Relaxed structures: C2/m Ga2O3(100) on Fd-3m CoCr2O4(100)

2 cells of Ga2O3(100) on 1 of CoCr2O4(100), with [001] along [011]; the film is strained by +1.1% and −3.4% in the plane and +1.4% along its normal. The learned potential PET-MAD placed the film on the substrate, for up to three pairs of terminations. DFT then relaxed up to 6 Å on each side of the interface, with the rest of the substrate held and the rest of the film rigid, and the same atoms of each slab alone.

The interface (9 Co, 18 Cr, 32 Ga and 84 O atoms), relaxed in r2SCAN+rVV10:
143
Lattice="5.8707 0 0 0 5.8707 0 0 0 56" pbc="T T F"
O 1.274 0.943 6.532
O 4.358 5.596 6.509
Cr 2.889 0.494 6.875
Co 5.846 0.055 7.567
O 2.992 1.593 8.623
O 2.875 4.175 8.674
Cr 1.483 2.883 8.819
O 0.007 4.242 8.8
O 5.824 1.663 8.882
Cr 4.352 2.994 8.873
Co 2.94 5.802 9.806
O 1.328 2.924 10.782
O 4.535 2.963 10.807
Cr 0.02 4.411 10.841
O 1.333 0.003 10.938
Cr 5.854 1.473 10.86
O 4.54 5.866 10.942
Co 2.923 2.937 11.917
O 0 1.339 12.843
O 0 4.532 12.843
Cr 1.468 0 12.934
Cr 4.403 0 12.934
O 2.935 1.339 13.025
O 2.935 4.532 13.025
Co 0 2.935 13.972
O 1.596 0 14.919
O 4.275 0 14.919
Cr 2.935 1.468 15.01
Cr 2.935 4.403 15.01
O 1.596 2.935 15.1
O 4.275 2.935 15.1
Co 0 0 16.047
O 2.935 1.596 16.994
O 2.935 4.275 16.994
Cr 1.468 2.935 17.085
Cr 4.403 2.935 17.085
O 0 1.596 17.176
O 0 4.275 17.176
Co 2.935 0 18.123
O 1.339 2.935 19.07
O 4.532 2.935 19.07
Cr 0 1.468 19.161
Cr 0 4.403 19.161
O 1.339 0 19.252
O 4.532 0 19.252
Co 2.936 2.935 20.196
O 0.009 1.337 21.138
O 0.009 4.534 21.138
Cr 1.471 0 21.224
Cr 4.425 0 21.25
O 2.956 1.331 21.321
O 2.956 4.54 21.321
Co 0.033 2.935 22.318
O 1.626 0 23.188
O 4.253 0 23.215
Cr 2.917 1.503 23.246
O 1.689 2.935 23.247
Cr 2.917 4.368 23.246
O 4.279 2.936 23.442
Co 0.035 0 24.321
Cr 4.93 2.935 25.343
O 0.072 1.498 25.43
O 0.072 4.373 25.43
O 1.744 0 27.308
O 1.625 2.935 27.346
O 4.802 2.935 27.277
O 4.948 -0.001 27.428
Ga 0.409 1.417 27.461
Ga 0.409 4.453 27.46
Ga 3.33 0 28.28
Ga 3.207 2.935 28.297
O 0.332 1.477 29.408
O 3.306 1.472 29.361
O 0.333 4.393 29.408
O 3.306 4.398 29.361
Ga 0.341 0 30.481
Ga 0.344 2.935 30.501
Ga 3.189 1.467 31.293
Ga 3.19 4.404 31.293
O 1.947 0 31.38
O 1.952 2.936 31.39
O 4.61 0 31.455
O 4.612 2.935 31.463
O 3.404 1.467 33.295
O 3.404 4.403 33.295
O 0.207 1.468 33.385
O 0.207 4.404 33.385
Ga 4.835 0 33.474
Ga 4.835 2.936 33.474
Ga 1.815 1.467 34.279
Ga 1.815 4.402 34.279
O 4.697 0.001 35.41
O 1.856 2.934 35.368
O 4.697 2.936 35.41
O 1.856 5.87 35.368
Ga 4.735 1.468 36.499
Ga 4.735 4.404 36.499
Ga 1.717 -0.001 37.304
Ga 1.717 2.935 37.304
O 0.474 1.467 37.391
O 0.474 4.402 37.391
O 3.147 1.468 37.483
O 3.147 4.403 37.483
O 1.93 0 39.319
O 1.93 2.935 39.319
O 4.604 0.001 39.41
O 4.604 2.936 39.41
Ga 3.361 1.468 39.498
Ga 3.361 4.404 39.498
Ga 0.342 2.934 40.303
Ga 0.342 5.87 40.303
O 0.382 1.467 41.392
O 3.223 1.468 41.435
O 0.382 4.402 41.392
O 3.223 4.404 41.435
Ga 3.262 0.001 42.523
Ga 3.262 2.936 42.523
Ga 0.243 1.467 43.328
Ga 0.243 4.402 43.328
O 4.871 2.935 43.416
O 4.871 5.87 43.416
O 1.673 0 43.507
O 1.673 2.935 43.507
O 0.462 1.471 45.335
O 0.462 4.406 45.335
O 3.091 1.471 45.405
O 3.091 4.406 45.405
Ga 1.861 0.003 45.553
Ga 1.861 2.938 45.553
Ga 4.712 1.47 46.242
Ga 4.712 4.405 46.242
O 4.752 0.002 47.309
O 4.752 2.938 47.309
O 1.765 0 47.506
O 1.765 2.936 47.506
Ga 1.777 1.468 48.617
Ga 1.777 4.403 48.617
Ga 4.72 2.934 49.203
Ga 4.72 5.869 49.203
O 0.121 1.466 49.495
O 3.443 1.466 49.474
O 0.121 4.402 49.495
O 3.443 4.402 49.474

The strained slab of C2/m Ga2O3(100) alone (32 Ga and 48 O atoms), relaxed in r2SCAN+rVV10:
80
Lattice="5.8707 0 0 0 5.8707 0 0 0 35.84" pbc="T T F"
O 4.934 0.002 6.84
O 4.934 2.937 6.84
O 1.613 0.002 6.862
O 1.614 2.937 6.862
Ga 0.335 1.469 7.121
Ga 0.335 4.405 7.12
Ga 3.28 0.001 7.716
Ga 3.28 2.937 7.716
O 3.291 1.469 8.823
O 3.291 4.404 8.823
O 0.306 1.469 9.014
O 0.306 4.404 9.014
Ga 0.345 0.001 10.08
Ga 0.345 2.937 10.08
Ga 3.195 1.469 10.778
Ga 3.195 4.404 10.778
O 1.965 0.002 10.914
O 1.965 2.937 10.914
O 4.592 0.002 10.985
O 4.592 2.937 10.985
O 3.383 1.468 12.815
O 3.383 4.404 12.815
O 0.186 1.469 12.905
O 0.186 4.405 12.905
Ga 4.814 0.002 12.994
Ga 4.814 2.937 12.994
Ga 1.794 1.468 13.799
Ga 1.794 4.403 13.799
O 1.835 0 14.888
O 4.676 0.002 14.93
O 1.835 2.935 14.888
O 4.676 2.937 14.93
Ga 4.714 1.47 16.019
Ga 4.714 4.405 16.019
Ga 1.696 0.001 16.824
Ga 1.696 2.936 16.824
O 0.453 1.468 16.911
O 0.453 4.404 16.911
O 3.126 1.469 17.003
O 3.126 4.404 17.003
O 1.909 0.001 18.839
O 1.909 2.936 18.839
O 4.583 0.002 18.93
O 4.583 2.937 18.93
Ga 3.34 1.469 19.018
Ga 3.34 4.405 19.018
Ga 0.321 0 19.823
Ga 0.321 2.935 19.823
O 0.361 1.468 20.912
O 0.361 4.403 20.912
O 3.202 1.469 20.954
O 3.202 4.405 20.954
Ga 3.241 0.002 22.043
Ga 3.241 2.937 22.043
Ga 0.222 1.468 22.848
Ga 0.222 4.404 22.848
O 4.85 0 22.935
O 4.85 2.936 22.935
O 1.652 0.001 23.027
O 1.652 2.936 23.027
O 0.441 1.472 24.855
O 3.07 1.472 24.925
O 0.441 4.407 24.855
O 3.07 4.407 24.925
Ga 1.84 0.004 25.073
Ga 1.84 2.939 25.073
Ga 4.691 1.471 25.762
Ga 4.691 4.406 25.762
O 4.731 0.003 26.829
O 4.731 2.939 26.829
O 1.744 0.002 27.026
O 1.744 2.937 27.026
Ga 1.756 1.469 28.137
Ga 1.756 4.404 28.137
Ga 4.699 0 28.723
Ga 4.699 2.935 28.723
O 0.1 1.467 29.015
O 3.422 1.467 28.994
O 0.1 4.403 29.015
O 3.422 4.403 28.994

The interface (9 Co, 18 Cr, 32 Ga and 84 O atoms), relaxed in r2SCAN+rVV10:
143
Lattice="5.8707 0 0 0 5.8707 0 0 0 57.6" pbc="T T F"
O 4.264 0.396 7.116
O 1.461 2.316 7.503
Cr 2.861 1.28 7.586
Co 5.339 0.039 8.586
Cr 1.395 2.934 9.308
O 2.88 4.177 9.438
O 2.974 1.539 9.52
O 5.774 4.269 9.53
O 5.75 1.637 9.667
Cr 4.267 2.959 9.756
Co 2.92 5.746 10.595
O 1.301 2.946 11.475
Cr 0.012 1.48 11.63
O 4.528 2.964 11.634
Cr 0.025 4.402 11.632
O 1.327 5.868 11.719
O 4.547 5.855 11.717
Co 2.854 2.935 12.67
O 0 1.339 13.617
O 0 4.532 13.617
Cr 1.468 0 13.708
Cr 4.403 0 13.708
O 2.935 1.339 13.799
O 2.935 4.532 13.799
Co 0 2.935 14.746
O 1.596 0 15.693
O 4.275 0 15.693
Cr 2.935 1.468 15.784
Cr 2.935 4.403 15.784
O 1.596 2.935 15.874
O 4.275 2.935 15.874
Co 0 0 16.821
O 2.935 1.596 17.768
O 2.935 4.275 17.768
Cr 1.468 2.935 17.859
Cr 4.403 2.935 17.859
O 0 1.596 17.95
O 0 4.275 17.95
Co 2.935 0 18.897
O 1.339 2.935 19.844
O 4.532 2.935 19.844
Cr 0 1.468 19.935
Cr 0 4.403 19.935
O 1.339 0 20.026
O 4.532 0 20.026
Co 2.935 2.887 20.981
O 0.002 1.321 21.913
O 0.004 4.522 21.919
Cr 1.469 5.868 22.008
Cr 4.407 5.868 22.009
O 2.939 1.307 22.122
O 2.941 4.525 22.078
Co 0.05 2.891 23.087
Cr 2.923 4.312 23.975
O 1.605 5.817 24.02
O 4.271 5.817 23.979
O 1.677 2.906 24.072
Cr 2.932 1.444 24.199
O 4.296 2.932 24.204
Co 5.866 5.454 24.993
O 3.219 1.493 26.007
Cr 4.412 2.814 26.199
O 5.578 4.257 26.373
O 4.285 2.961 28.187
O 1.426 3.123 28.281
Ga 5.819 4.429 28.321
O 1.4 5.724 28.284
O 4.272 5.61 28.364
Ga 2.808 4.417 28.593
Ga 4.295 1.377 29.219
Ga 1.386 1.492 29.162
O 2.831 1.458 30.295
O 5.785 1.463 30.264
O 5.779 4.319 30.34
O 2.849 4.304 30.451
Ga 1.345 4.354 31.466
Ga 4.349 4.354 31.471
Ga 2.841 1.332 32.23
Ga 5.783 1.343 32.219
O 1.369 0.097 32.333
O 4.32 0.105 32.322
O 1.37 2.745 32.415
O 4.319 2.744 32.414
O 2.844 1.536 34.245
O 5.779 1.536 34.245
O 2.845 4.21 34.335
O 5.78 4.21 34.335
Ga 1.377 2.966 34.424
Ga 4.312 2.966 34.424
Ga 2.843 5.818 35.229
Ga 5.778 5.818 35.229
O 1.375 5.858 36.318
O 4.311 5.858 36.318
O 1.377 2.829 36.36
O 4.312 2.829 36.36
Ga 2.845 2.867 37.449
Ga 5.78 2.867 37.449
O 2.843 4.476 38.341
O 5.779 4.476 38.341
Ga 1.376 5.719 38.254
Ga 4.311 5.719 38.254
O 2.844 1.278 38.432
O 5.779 1.278 38.432
O 1.376 0.062 40.269
O 4.311 0.062 40.269
Ga 2.844 1.493 40.448
Ga 5.78 1.493 40.448
O 1.377 2.736 40.36
O 4.312 2.736 40.36
Ga 1.375 4.344 41.253
Ga 4.311 4.344 41.253
O 2.843 4.384 42.342
O 5.778 4.384 42.342
O 2.845 1.355 42.384
O 5.78 1.355 42.384
Ga 1.377 1.393 43.473
Ga 4.312 1.393 43.473
Ga 2.844 4.246 44.278
Ga 5.779 4.246 44.278
O 1.376 3.003 44.365
O 4.311 3.003 44.365
O 1.376 5.676 44.457
O 4.312 5.676 44.457
O 2.847 4.465 46.285
O 5.782 4.465 46.285
O 2.847 1.222 46.355
O 5.783 1.222 46.355
Ga 1.379 5.863 46.503
Ga 4.314 5.863 46.503
Ga 2.846 2.844 47.192
Ga 5.782 2.844 47.192
O 1.379 2.883 48.259
O 4.314 2.883 48.259
O 1.377 5.768 48.456
O 4.312 5.768 48.456
Ga 2.844 5.779 49.567
Ga 5.78 5.779 49.567
Ga 1.375 2.852 50.153
Ga 4.31 2.852 50.153
O 2.843 1.575 50.424
O 5.778 1.575 50.424
O 2.843 4.124 50.445
O 5.778 4.124 50.445
